Relaxed surfaces of SrGa2N2 (R-3m)

Miller indices refer to the conventional cell with roughly a = 3.3 Å, c = 23.0 Å. A slab's termination, or an adsorbate's site, needn't be the most stable one. Unless it was free, the lattice is the bulk crystal's, which may come from another functional.

A (10-14) slab (12 Ga, 12 N and 6 Sr atoms), relaxed in r2SCAN:
30
Lattice="3.2818 0 0 0 8.5851 0 0 0 29.2301" pbc="T T F"
Sr 0 6.07 7.892
Ga 0 2.903 8.146
N 1.641 4.041 8.209
N 1.641 7.962 8.347
Ga 0 0.496 8.708
Ga 1.641 4.191 10.348
N 0 5.339 10.69
Sr 1.641 7.305 10.748
N 0 0.756 10.852
Ga 1.641 1.92 11.316
Ga 0 5.404 12.831
N 1.641 6.578 13.282
Sr 0 8.582 13.324
N 1.641 1.998 13.411
Ga 0 3.184 13.863
Ga 1.641 6.656 15.367
N 0 7.842 15.819
Sr 1.641 1.258 15.906
N 0 3.261 15.948
Ga 1.641 4.436 16.399
Ga 0 7.919 17.914
N 1.641 0.499 18.378
Sr 0 2.534 18.482
N 1.641 4.501 18.54
Ga 0 5.649 18.882
Ga 1.641 0.758 20.522
N 0 1.878 20.883
N 0 5.799 21.021
Ga 1.641 6.936 21.084
Sr 1.641 3.77 21.338
